Relaxed structures from a DFT study of C2H4 adsorbed on a free sheet of graphene

They can include metastable forms and reference structures, such as a clean host or a free molecule. Learned potentials proposed many of the starting structures, and made any amorphous part.

A slab (C52H4), relaxed in r2SCAN+rVV10 with the first atom held:
56
Lattice="12.2736 0 0 -6.1368 10.6293 0 0 0 21" pbc="T T F"
C 0 0 5.001
C 2.454 0 5.01
C 4.909 0 5.02
C 7.364 0 5.021
C 9.819 0 5.012
C 0 1.417 4.991
C 2.454 1.417 5.006
C 4.909 1.417 5.02
C 7.364 1.417 5.02
C 9.819 1.417 5.005
C -1.227 2.126 4.992
C 1.227 2.126 4.994
C 3.682 2.126 5.014
C 6.137 2.126 5.022
C 8.592 2.126 5.014
C -1.227 3.543 4.989
C 1.226 3.543 4.995
C 3.682 3.543 5.016
C 6.137 3.543 5.022
C 8.592 3.543 5.013
C -2.454 4.251 5.004
C -0.001 4.251 4.991
C 2.454 4.251 5.008
C 4.909 4.251 5.021
C 7.364 4.251 5.02
C -2.455 5.669 5.011
C 0 5.668 5.005
C 2.454 5.668 5.015
C 4.909 5.669 5.021
C 7.364 5.669 5.02
C -3.682 6.377 5.017
C -1.228 6.377 5.011
C 1.227 6.377 5.014
C 3.682 6.377 5.02
C 6.136 6.377 5.021
C -3.682 7.794 5.017
C -1.228 7.794 5.018
C 1.227 7.794 5.02
C 3.682 7.794 5.02
C 6.137 7.794 5.018
C -4.91 8.503 5.015
C -2.455 8.503 5.018
C 0 8.503 5.02
C 2.454 8.503 5.021
C 4.909 8.503 5.017
C -4.91 9.92 5.008
C -2.455 9.92 5.017
C 0 9.92 5.022
C 2.455 9.92 5.019
C 4.909 9.92 5.01
H -1.683 3.194 8.194
H 0.449 4.426 8.206
H -0.766 1.601 8.348
C -0.731 2.682 8.277
C 0.416 3.345 8.284
H 1.37 2.834 8.36

A slab (C52H4), relaxed in r2SCAN+rVV10 with the first atom held:
56
Lattice="12.2736 0 0 -6.1368 10.6293 0 0 0 21" pbc="T T F"
C 0 0 5.001
C 2.455 0 5.024
C 4.91 0 5.034
C 7.365 0 5.027
C 9.82 0 5.004
C 0 1.417 5
C 2.455 1.417 5.023
C 4.91 1.417 5.034
C 7.365 1.417 5.028
C 9.82 1.417 5.005
C -1.227 2.125 5.002
C 1.227 2.125 5.014
C 3.683 2.126 5.031
C 6.137 2.126 5.034
C 8.593 2.125 5.02
C -1.227 3.542 5.016
C 1.228 3.543 5.022
C 3.683 3.543 5.032
C 6.137 3.543 5.034
C 8.592 3.542 5.027
C -2.454 4.251 5.026
C 0 4.251 5.023
C 2.455 4.251 5.03
C 4.91 4.251 5.035
C 7.365 4.251 5.033
C -2.454 5.669 5.032
C 0.001 5.669 5.03
C 2.455 5.669 5.032
C 4.91 5.669 5.033
C 7.365 5.669 5.034
C -3.682 6.377 5.034
C -1.227 6.377 5.033
C 1.228 6.377 5.032
C 3.683 6.377 5.031
C 6.137 6.377 5.032
C -3.682 7.795 5.031
C -1.227 7.795 5.034
C 1.228 7.795 5.031
C 3.683 7.795 5.024
C 6.137 7.795 5.024
C -4.909 8.503 5.024
C -2.454 8.503 5.033
C 0 8.503 5.033
C 2.455 8.503 5.025
C 4.91 8.504 5.017
C -4.909 9.921 5.016
C -2.454 9.92 5.031
C 0.001 9.92 5.033
C 2.456 9.921 5.019
C 4.91 9.921 5.003
C 11.608 0.435 8.299
H 9.511 0.636 8.311
H 0.301 0.925 8.272
C 10.478 1.126 8.291
H 10.473 2.21 8.257
H 5.476 9.98 8.327

A slab (C52H4), relaxed in r2SCAN+rVV10 with the first atom held:
56
Lattice="12.2736 0 0 -6.1368 10.6293 0 0 0 21" pbc="T T F"
C 0 0 5.001
C 2.455 0 5.005
C 4.909 0 4.999
C 7.364 0 4.989
C 9.819 0.001 4.984
C 0 1.417 4.991
C 2.455 1.417 5.002
C 4.91 1.417 4.998
C 7.365 1.417 4.982
C 9.819 1.417 4.968
C -1.228 2.125 4.976
C 1.227 2.126 4.997
C 3.682 2.126 5
C 6.137 2.126 4.991
C 8.592 2.125 4.971
C -1.228 3.542 4.984
C 1.227 3.543 4.997
C 3.682 3.543 5
C 6.137 3.543 4.994
C 8.592 3.542 4.982
C -2.455 4.251 4.988
C 0 4.251 4.994
C 2.455 4.251 5
C 4.91 4.251 4.999
C 7.365 4.251 4.992
C -2.455 5.668 4.997
C 0 5.668 4.998
C 2.455 5.669 5.001
C 4.91 5.669 5.002
C 7.364 5.668 4.999
C -3.682 6.377 5
C -1.227 6.377 4.999
C 1.227 6.377 5.001
C 3.682 6.377 5.002
C 6.137 6.377 5.003
C -3.682 7.794 5.005
C -1.227 7.794 5.002
C 1.228 7.794 5.001
C 3.682 7.795 5.002
C 6.137 7.795 5.006
C -4.909 8.503 5.007
C -2.455 8.503 5.004
C 0 8.503 5
C 2.455 8.503 4.999
C 4.909 8.503 5.004
C -4.909 9.92 5.006
C -2.455 9.92 5.003
C 0 9.92 4.997
C 2.455 9.921 4.991
C 4.909 9.921 4.998
H 8.579 1.006 7.98
H 11.039 1.026 7.978
C 9.14 1.863 8.336
C 10.465 1.874 8.335
H -1.245 2.73 8.688
H 8.563 2.71 8.69

A slab (C52H4), relaxed in r2SCAN+rVV10 with the first atom held:
56
Lattice="12.2736 0 0 -6.1368 10.6293 0 0 0 21" pbc="T T F"
C 0 0 5.001
C 2.455 0 4.997
C 4.91 0 5.001
C 7.364 0 5.005
C 9.819 0 5.005
C 0 1.417 5.006
C 2.455 1.417 5.003
C 4.91 1.417 5.004
C 7.364 1.417 5.006
C 9.819 1.417 5.007
C -1.227 2.126 5.008
C 1.227 2.126 5.006
C 3.682 2.126 5.005
C 6.137 2.126 5.005
C 8.591 2.126 5.006
C -1.227 3.543 5.007
C 1.227 3.543 5.007
C 3.682 3.543 5.006
C 6.137 3.543 5.005
C 8.591 3.543 5.005
C -2.455 4.252 5.005
C 0 4.252 5.007
C 2.455 4.252 5.006
C 4.909 4.252 5.004
C 7.364 4.252 5.003
C -2.455 5.669 5.001
C 0 5.669 5.005
C 2.455 5.669 5.005
C 4.91 5.669 5.002
C 7.364 5.669 4.999
C -3.682 6.378 4.997
C -1.228 6.378 5.002
C 1.227 6.378 5.005
C 3.682 6.378 5.003
C 6.137 6.378 4.997
C -3.682 7.795 4.991
C -1.227 7.795 5
C 1.227 7.795 5.004
C 3.682 7.795 5.002
C 6.137 7.795 4.992
C -4.91 8.503 4.988
C -2.455 8.503 4.994
C 0 8.503 5.002
C 2.455 8.503 5.004
C 4.91 8.503 4.998
C -4.909 9.92 4.994
C -2.455 9.921 4.996
C 0 9.921 5.003
C 2.455 9.921 5.005
C 4.909 9.921 5.001
H -3.669 9.441 7.659
H 6.14 9.443 7.665
C -4.238 8.961 8.448
C 6.711 8.962 8.451
H -3.668 8.484 9.237
H 6.145 8.486 9.243
